Relaxed structures from a DFT study of interstitial B at the 1/2⟨111⟩ 71° mixed dislocation in Mo (Im-3m)

They can include metastable forms and reference structures, such as a clean host or a free molecule. Learned potentials proposed many of the starting structures, and made any amorphous part.

The defect in the dipole's cell (BMo609), relaxed in PBEsol with the first 414 atoms held:
610
Lattice="37.2058 0 -0.4518 1.2365 31.0146 0.4354 0 0 8.1315" pbc="T T T"
Mo 36.503 13.11 -0.17
Mo 28.993 4.07 -0.117
Mo 36.82 4.25 -0.085
Mo 21.181 4.267 -0.144
Mo 25.13 6.333 -0.12
Mo 32.86 6.316 -0.112
Mo 17.371 6.608 -0.111
Mo 28.992 8.49 -0.117
Mo 36.648 8.634 -0.127
Mo 21.357 8.67 -0.1
Mo 32.789 10.741 -0.128
Mo 25.204 10.775 -0.101
Mo 21.506 13.174 -0.055
Mo 13.905 9.036 0.001
Mo 17.725 11.089 -0.047
Mo 14.124 13.567 0.037
Mo 17.855 15.637 0.018
Mo 10.41 11.468 0.111
Mo 10.399 15.875 0.106
Mo 6.924 9.01 0.228
Mo 6.688 13.537 0.182
Mo 2.95 15.581 0.2
Mo 3.434 6.584 0.337
Mo 3.089 11.046 0.273
Mo 3.693 2.279 0.429
Mo 7.634 4.643 0.438
Mo 38.205 30.953 0.424
Mo 7.77 0.3 0.521
Mo 15.705 0.194 0.643
Mo 11.747 2.535 0.604
Mo 19.779 2.158 0.719
Mo 15.888 4.507 0.737
Mo 11.963 6.821 0.708
Mo 35.569 2.031 0.842
Mo 31.592 4.093 0.797
Mo 23.794 4.17 0.767
Mo 27.705 6.286 0.785
Mo 35.445 6.386 0.794
Mo 19.969 6.503 0.786
Mo 31.546 8.502 0.784
Mo 23.896 8.584 0.795
Mo 16.336 8.886 0.841
Mo 27.727 10.72 0.792
Mo 35.31 10.815 0.764
Mo 20.198 10.967 0.831
Mo 23.987 13.062 0.827
Mo 16.582 13.432 0.902
Mo 20.321 15.509 0.894
Mo 5.072 28.987 0.946
Mo 9.275 9.206 1.041
Mo 12.848 11.391 0.952
Mo 9.16 13.642 1.036
Mo 12.898 15.846 0.98
Mo 16.654 17.957 0.961
Mo 9.136 18.08 1.014
Mo 5.331 20.204 1.024
Mo 12.914 20.298 0.997
Mo 16.745 22.435 0.993
Mo 9.094 22.517 1.004
Mo 5.196 24.632 0.994
Mo 12.935 24.733 1.003
Mo 16.847 26.849 1.021
Mo 9.049 26.926 0.991
Mo 12.955 29.146 1.013
Mo 5.542 11.198 1.137
Mo 5.418 15.718 1.07
Mo 6.079 6.699 1.244
Mo 1.978 8.735 1.219
Mo 1.771 13.242 1.159
Mo 2.253 4.361 1.279
Mo 2.436 0.066 1.365
Mo 6.379 2.417 1.367
Mo 10.411 0.344 1.469
Mo 10.405 4.759 1.465
Mo 18.37 0.067 1.57
Mo 22.428 2.039 1.639
Mo 14.434 2.425 1.569
Mo 37.691 15.438 1.589
Mo 26.396 4.1 1.68
Mo 34.199 4.157 1.712
Mo 18.549 4.379 1.656
Mo 30.28 6.28 1.691
Mo 22.553 6.41 1.687
Mo 14.726 6.717 1.691
Mo 26.442 8.519 1.693
Mo 34.1 8.553 1.686
Mo 18.83 8.77 1.719
Mo 30.258 10.707 1.687
Mo 22.694 10.862 1.719
Mo 26.483 12.975 1.71
Mo 34.012 13.005 1.66
Mo 15.277 11.234 1.798
Mo 19.039 13.299 1.776
Mo 22.786 15.382 1.77
Mo 19.135 17.845 1.843
Mo 11.562 9.219 1.891
Mo 11.65 13.653 1.893
Mo 7.902 15.827 1.942
Mo 15.384 15.757 1.855
Mo 11.649 18.09 1.903
Mo 15.437 20.244 1.889
Mo 7.852 20.278 1.916
Mo 19.283 22.349 1.888
Mo 3.993 22.384 1.915
Mo 11.648 22.529 1.905
Mo 7.78 24.703 1.9
Mo 15.511 24.686 1.909
Mo 3.821 26.769 1.873
Mo 19.46 26.752 1.932
Mo 11.648 26.949 1.905
Mo 7.714 29.086 1.871
Mo 15.577 29.082 1.937
Mo 7.973 11.368 1.982
Mo 4.231 13.387 2.03
Mo 4.138 17.908 1.959
Mo 0.83 6.478 2.149
Mo 4.482 8.855 2.097
Mo 0.609 10.919 2.105
Mo 1.02 2.149 2.216
Mo 4.919 4.491 2.198
Mo 8.834 6.815 2.218
Mo 5.109 0.192 2.293
Mo 9.07 2.532 2.331
Mo 13.05 0.301 2.416
Mo 17.114 2.289 2.507
Mo 13.177 4.653 2.495
Mo 36.503 13.11 2.54
Mo 28.993 4.07 2.593
Mo 36.82 4.25 2.625
Mo 21.181 4.267 2.567
Mo 25.13 6.333 2.59
Mo 32.86 6.316 2.599
Mo 17.371 6.608 2.6
Mo 28.992 8.49 2.594
Mo 36.648 8.634 2.584
Mo 21.357 8.67 2.61
Mo 32.789 10.741 2.583
Mo 25.204 10.775 2.61
Mo 13.905 9.036 2.712
Mo 17.725 11.089 2.663
Mo 21.506 13.174 2.656
Mo 14.124 13.567 2.748
Mo 17.855 15.637 2.729
Mo 10.41 11.467 2.822
Mo 10.399 15.875 2.816
Mo 6.629 18.014 2.839
Mo 14.158 18.044 2.789
Mo 17.947 20.157 2.78
Mo 10.383 20.311 2.812
Mo 6.541 22.465 2.813
Mo 14.199 22.5 2.805
Mo 18.088 24.609 2.811
Mo 10.36 24.739 2.807
Mo 6.441 26.862 2.786
Mo 14.244 26.919 2.819
Mo 10.339 29.147 2.796
Mo 6.924 9.01 2.939
Mo 6.688 13.537 2.893
Mo 2.95 15.581 2.911
Mo 18.212 28.98 2.86
Mo 3.434 6.584 3.047
Mo 3.089 11.046 2.983
Mo 3.693 2.279 3.139
Mo 7.634 4.643 3.148
Mo 38.205 30.953 3.135
Mo 7.77 0.3 3.232
Mo 11.747 2.535 3.315
Mo 15.705 0.194 3.353
Mo 19.779 2.158 3.43
Mo 15.888 4.507 3.448
Mo 11.963 6.821 3.419
Mo 31.592 4.093 3.508
Mo 23.794 4.17 3.477
Mo 27.705 6.286 3.495
Mo 35.445 6.386 3.505
Mo 19.969 6.503 3.497
Mo 31.546 8.502 3.495
Mo 23.896 8.584 3.505
Mo 27.727 10.72 3.502
Mo 35.31 10.815 3.475
Mo 20.198 10.967 3.542
Mo 23.987 13.062 3.537
Mo 35.569 2.031 3.553
Mo 16.336 8.886 3.552
Mo 16.582 13.432 3.612
Mo 20.321 15.509 3.605
Mo 12.848 11.391 3.662
Mo 9.16 13.642 3.746
Mo 12.898 15.846 3.691
Mo 16.654 17.957 3.672
Mo 9.136 18.08 3.725
Mo 5.331 20.204 3.735
Mo 12.914 20.298 3.707
Mo 16.745 22.435 3.704
Mo 9.094 22.517 3.714
Mo 5.196 24.632 3.704
Mo 12.935 24.733 3.714
Mo 16.847 26.849 3.732
Mo 9.049 26.926 3.701
Mo 5.072 28.987 3.657
Mo 12.955 29.146 3.724
Mo 9.274 9.205 3.752
Mo 5.542 11.198 3.848
Mo 5.418 15.718 3.78
Mo 1.978 8.735 3.929
Mo 1.771 13.242 3.869
Mo 2.253 4.361 3.99
Mo 6.079 6.699 3.954
Mo 2.436 0.066 4.075
Mo 6.379 2.417 4.078
Mo 10.411 0.344 4.179
Mo 10.405 4.759 4.176
Mo 18.37 0.067 4.28
Mo 22.428 2.039 4.349
Mo 14.434 2.425 4.279
Mo 37.691 15.438 4.299
Mo 26.396 4.1 4.39
Mo 34.199 4.157 4.423
Mo 18.549 4.379 4.367
Mo 30.28 6.28 4.402
Mo 22.553 6.41 4.398
Mo 14.726 6.717 4.402
Mo 26.442 8.519 4.404
Mo 34.1 8.553 4.396
Mo 18.83 8.77 4.429
Mo 30.258 10.707 4.397
Mo 22.694 10.862 4.429
Mo 26.483 12.975 4.42
Mo 34.012 13.005 4.37
Mo 15.277 11.234 4.509
Mo 19.039 13.299 4.487
Mo 22.786 15.382 4.48
Mo 11.562 9.219 4.602
Mo 11.65 13.653 4.603
Mo 15.384 15.757 4.565
Mo 19.135 17.845 4.553
Mo 11.649 18.09 4.613
Mo 15.437 20.244 4.6
Mo 7.852 20.278 4.627
Mo 19.283 22.349 4.599
Mo 3.993 22.384 4.626
Mo 11.648 22.529 4.616
Mo 7.78 24.703 4.61
Mo 15.511 24.686 4.619
Mo 3.821 26.769 4.584
Mo 19.46 26.752 4.642
Mo 11.648 26.949 4.616
Mo 7.714 29.086 4.581
Mo 15.577 29.082 4.647
Mo 7.973 11.368 4.693
Mo 4.231 13.387 4.741
Mo 7.902 15.827 4.653
Mo 4.138 17.908 4.669
Mo 4.482 8.855 4.808
Mo 0.609 10.919 4.816
Mo 1.02 2.149 4.926
Mo 4.919 4.491 4.909
Mo 0.83 6.478 4.86
Mo 8.834 6.815 4.928
Mo 5.109 0.192 5.004
Mo 9.07 2.532 5.041
Mo 13.05 0.301 5.126
Mo 17.114 2.289 5.218
Mo 13.177 4.653 5.205
Mo 28.993 4.07 5.304
Mo 36.82 4.25 5.336
Mo 21.181 4.267 5.277
Mo 25.13 6.333 5.301
Mo 32.86 6.316 5.309
Mo 17.371 6.608 5.31
Mo 28.992 8.49 5.304
Mo 36.648 8.634 5.294
Mo 21.357 8.67 5.321
Mo 32.788 10.741 5.293
Mo 25.204 10.775 5.32
Mo 36.503 13.11 5.251
Mo 13.905 9.036 5.422
Mo 17.725 11.089 5.374
Mo 21.506 13.174 5.366
Mo 17.855 15.637 5.439
Mo 10.41 11.467 5.532
Mo 14.124 13.567 5.459
Mo 10.399 15.875 5.527
Mo 14.158 18.044 5.5
Mo 17.947 20.157 5.49
Mo 10.383 20.311 5.522
Mo 6.541 22.465 5.524
Mo 14.199 22.5 5.516
Mo 18.088 24.609 5.522
Mo 10.36 24.739 5.518
Mo 6.441 26.862 5.497
Mo 14.244 26.919 5.529
Mo 10.339 29.147 5.507
Mo 6.924 9.01 5.649
Mo 6.688 13.537 5.603
Mo 2.95 15.581 5.621
Mo 6.629 18.014 5.55
Mo 18.212 28.98 5.57
Mo 3.089 11.046 5.694
Mo 3.693 2.279 5.85
Mo 3.434 6.584 5.758
Mo 38.205 30.953 5.845
Mo 7.77 0.3 5.942
Mo 7.634 4.642 5.859
Mo 11.747 2.535 6.025
Mo 15.705 0.194 6.064
Mo 19.779 2.158 6.14
Mo 11.963 6.821 6.129
Mo 31.592 4.093 6.218
Mo 23.794 4.17 6.188
Mo 15.888 4.507 6.158
Mo 27.705 6.286 6.206
Mo 35.445 6.386 6.215
Mo 19.969 6.503 6.207
Mo 31.546 8.502 6.205
Mo 23.896 8.584 6.216
Mo 27.727 10.72 6.213
Mo 35.31 10.815 6.185
Mo 23.987 13.062 6.248
Mo 35.569 2.031 6.263
Mo 16.336 8.886 6.262
Mo 20.198 10.967 6.252
Mo 16.582 13.432 6.323
Mo 20.321 15.509 6.315
Mo 12.848 11.39 6.373
Mo 12.898 15.846 6.401
Mo 16.654 17.957 6.382
Mo 9.136 18.08 6.435
Mo 5.331 20.204 6.445
Mo 12.914 20.298 6.418
Mo 16.745 22.435 6.415
Mo 9.094 22.517 6.425
Mo 5.196 24.632 6.415
Mo 12.935 24.733 6.424
Mo 16.847 26.849 6.442
Mo 9.049 26.926 6.412
Mo 5.072 28.987 6.367
Mo 12.955 29.146 6.434
Mo 9.274 9.206 6.463
Mo 9.16 13.642 6.457
Mo 5.418 15.718 6.491
Mo 1.978 8.735 6.64
Mo 5.542 11.198 6.558
Mo 1.771 13.242 6.58
Mo 2.253 4.361 6.7
Mo 6.079 6.699 6.665
Mo 2.436 0.066 6.786
Mo 6.379 2.417 6.789
Mo 10.411 0.344 6.89
Mo 10.405 4.758 6.887
Mo 18.37 0.067 6.991
Mo 14.434 2.425 6.99
Mo 37.691 15.438 7.009
Mo 22.428 2.039 7.06
Mo 26.396 4.1 7.101
Mo 34.199 4.157 7.134
Mo 18.549 4.379 7.078
Mo 30.28 6.28 7.113
Mo 22.553 6.41 7.109
Mo 14.726 6.717 7.113
Mo 26.442 8.519 7.115
Mo 34.1 8.553 7.107
Mo 18.83 8.77 7.14
Mo 30.258 10.707 7.108
Mo 22.694 10.862 7.14
Mo 26.483 12.975 7.131
Mo 34.012 13.005 7.081
Mo 15.277 11.234 7.22
Mo 19.039 13.299 7.198
Mo 22.786 15.382 7.191
Mo 11.562 9.219 7.313
Mo 11.65 13.653 7.314
Mo 15.384 15.757 7.276
Mo 19.135 17.845 7.264
Mo 11.649 18.09 7.324
Mo 15.437 20.244 7.311
Mo 7.852 20.278 7.338
Mo 19.283 22.349 7.31
Mo 3.993 22.384 7.337
Mo 11.648 22.529 7.327
Mo 7.78 24.703 7.321
Mo 15.511 24.686 7.33
Mo 3.821 26.769 7.295
Mo 11.648 26.949 7.327
Mo 7.714 29.086 7.292
Mo 7.973 11.368 7.404
Mo 7.902 15.827 7.364
Mo 4.138 17.908 7.38
Mo 19.46 26.752 7.353
Mo 15.577 29.082 7.358
Mo 4.482 8.855 7.519
Mo 0.609 10.919 7.527
Mo 4.231 13.387 7.452
Mo 1.02 2.149 7.637
Mo 4.919 4.491 7.62
Mo 0.83 6.478 7.571
Mo 8.834 6.815 7.639
Mo 5.109 0.192 7.715
Mo 13.05 0.301 7.837
Mo 9.07 2.532 7.752
Mo 17.114 2.289 7.929
Mo 13.177 4.653 7.916
Mo 14.158 18.044 8.211
Mo 17.947 20.157 8.201
Mo 10.383 20.311 8.233
Mo 6.541 22.465 8.235
Mo 14.199 22.5 8.227
Mo 18.088 24.609 8.233
Mo 10.36 24.739 8.229
Mo 6.441 26.862 8.208
Mo 14.244 26.919 8.24
Mo 10.339 29.147 8.218
Mo 6.629 18.014 8.261
Mo 18.212 28.98 8.281
Mo 32.739 15.191 -0.155
Mo 25.065 1.937 -0.146
Mo 32.924 1.932 -0.084
Mo 28.991 12.928 -0.114
Mo 25.257 15.261 -0.065
Mo 21.602 17.719 0.013
Mo 25.36 19.779 -0.002
Mo 21.802 22.245 0.077
Mo 25.906 24.301 0.122
Mo 22.085 26.644 0.142
Mo 26.205 28.596 0.241
Mo 22.27 30.954 0.221
Mo 30.276 26.269 0.319
Mo 30.23 30.674 0.322
Mo 34.27 28.611 0.401
Mo 34.639 24.317 0.488
Mo 35.107 19.81 0.642
Mo 35.222 15.3 0.718
Mo 31.368 21.823 0.732
Mo 27.685 1.873 0.777
Mo 31.504 12.938 0.774
Mo 27.744 15.172 0.809
Mo 31.479 17.377 0.752
Mo 27.792 19.632 0.85
Mo 24.06 17.585 0.89
Mo 20.439 20.049 0.96
Mo 24.291 22.129 0.959
Mo 1.467 22.281 1.014
Mo 20.666 24.516 1.01
Mo 1.191 26.659 0.951
Mo 1.666 17.773 1.081
Mo 24.737 26.518 1.063
Mo 20.857 28.863 1.073
Mo 28.791 24.211 1.17
Mo 28.905 28.466 1.204
Mo 24.934 30.828 1.151
Mo 33.06 26.429 1.293
Mo 32.871 30.72 1.262
Mo 37.231 24.435 1.437
Mo 36.955 28.745 1.352
Mo 37.558 19.968 1.51
Mo 33.746 21.984 1.538
Mo 33.953 17.48 1.604
Mo 30.3 1.871 1.702
Mo 30.241 15.145 1.683
Mo 30.232 19.559 1.678
Mo 26.518 17.451 1.754
Mo 22.912 19.926 1.842
Mo 26.713 21.986 1.806
Mo 23.254 24.411 1.913
Mo 27.452 26.365 2.044
Mo 23.521 28.734 2.002
Mo 32.129 24.204 2.112
Mo 27.593 30.715 2.09
Mo 31.57 28.487 2.158
Mo 35.531 30.828 2.202
Mo 35.74 26.531 2.28
Mo 36.179 22.157 2.388
Mo 36.411 17.627 2.467
Mo 32.673 19.645 2.51
Mo 25.065 1.937 2.564
Mo 32.925 1.933 2.627
Mo 28.991 12.929 2.596
Mo 32.738 15.192 2.555
Mo 25.258 15.262 2.645
Mo 28.992 17.368 2.609
Mo 29.06 21.813 2.63
Mo 21.602 17.718 2.724
Mo 25.359 19.782 2.709
Mo 2.419 28.871 2.733
Mo 2.83 20.097 2.844
Mo 21.801 22.246 2.787
Mo 25.847 24.299 2.821
Mo 2.613 24.541 2.796
Mo 22.083 26.644 2.851
Mo 26.198 28.601 2.941
Mo 22.27 30.954 2.932
B 30.233 23.807 3.04
Mo 30.235 26.152 3.035
Mo 30.23 30.667 3.031
Mo 34.269 28.608 3.122
Mo 34.625 24.318 3.242
Mo 35.221 15.299 3.428
Mo 35.106 19.815 3.355
Mo 31.395 21.815 3.438
Mo 27.686 1.872 3.487
Mo 31.504 12.938 3.485
Mo 27.743 15.173 3.52
Mo 31.48 17.378 3.462
Mo 24.059 17.583 3.599
Mo 27.791 19.626 3.555
Mo 20.44 20.049 3.67
Mo 24.286 22.127 3.673
Mo 1.466 22.281 3.726
Mo 20.664 24.515 3.719
Mo 1.191 26.66 3.664
Mo 1.666 17.774 3.791
Mo 24.733 26.517 3.784
Mo 20.858 28.863 3.783
Mo 28.893 28.484 3.907
Mo 24.935 30.828 3.861
Mo 28.334 24.196 3.965
Mo 33.018 26.375 4.023
Mo 32.868 30.716 3.972
Mo 37.222 24.434 4.149
Mo 36.954 28.743 4.062
Mo 37.556 19.969 4.221
Mo 33.952 17.479 4.315
Mo 33.744 22.009 4.254
Mo 30.301 1.872 4.412
Mo 30.241 15.145 4.393
Mo 30.23 19.557 4.389
Mo 26.518 17.452 4.466
Mo 26.709 21.958 4.52
Mo 22.91 19.925 4.553
Mo 23.244 24.411 4.626
Mo 23.519 28.737 4.711
Mo 27.41 26.421 4.774
Mo 27.592 30.719 4.8
Mo 31.708 24.212 4.902
Mo 31.558 28.469 4.859
Mo 35.533 30.829 4.912
Mo 35.737 26.533 5
Mo 36.175 22.159 5.102
Mo 36.411 17.629 5.176
Mo 32.671 19.65 5.217
Mo 25.066 1.937 5.274
Mo 32.925 1.932 5.336
Mo 28.992 12.929 5.307
Mo 32.737 15.192 5.266
Mo 28.993 17.367 5.319
Mo 29.079 21.809 5.334
Mo 25.257 15.261 5.356
Mo 21.601 17.717 5.435
Mo 25.357 19.776 5.421
Mo 2.419 28.871 5.443
Mo 21.8 22.246 5.5
Mo 2.611 24.541 5.506
Mo 2.83 20.097 5.554
Mo 25.832 24.299 5.578
Mo 22.083 26.643 5.564
Mo 22.269 30.955 5.642
Mo 30.193 26.266 5.747
Mo 26.197 28.604 5.662
Mo 30.229 30.674 5.739
Mo 34.263 28.603 5.822
Mo 34.57 24.319 5.941
Mo 35.222 15.299 6.139
Mo 35.103 19.813 6.066
Mo 27.686 1.873 6.198
Mo 31.505 12.938 6.195
Mo 27.743 15.172 6.23
Mo 31.48 17.377 6.173
Mo 31.383 21.807 6.158
Mo 24.061 17.585 6.311
Mo 27.794 19.63 6.262
Mo 20.439 20.049 6.38
Mo 24.288 22.126 6.384
Mo 1.466 22.28 6.436
Mo 20.663 24.516 6.429
Mo 1.189 26.661 6.374
Mo 1.665 17.775 6.502
Mo 24.731 26.522 6.497
Mo 20.858 28.863 6.494
Mo 28.65 24.207 6.586
Mo 28.896 28.484 6.627
Mo 24.935 30.828 6.573
Mo 33.016 26.368 6.719
Mo 32.867 30.715 6.68
Mo 36.954 28.746 6.771
Mo 37.559 19.967 6.93
Mo 37.229 24.435 6.852
Mo 33.951 17.479 7.024
Mo 33.734 21.999 6.968
Mo 30.3 1.871 7.123
Mo 30.241 15.146 7.104
Mo 30.231 19.557 7.1
Mo 26.519 17.45 7.176
Mo 26.719 21.973 7.222
Mo 22.909 19.924 7.265
Mo 23.247 24.411 7.343
Mo 23.52 28.738 7.423
Mo 27.454 26.356 7.479
Mo 27.594 30.714 7.513
Mo 31.835 24.213 7.618
Mo 31.568 28.487 7.568
Mo 35.532 30.828 7.621
Mo 35.742 26.536 7.698
Mo 36.175 22.157 7.808
Mo 36.41 17.629 7.888
Mo 32.668 19.652 7.935
Mo 28.991 17.367 8.03
Mo 29.063 21.798 8.042
Mo 2.613 24.541 8.217
Mo 2.418 28.871 8.154
Mo 2.83 20.097 8.265
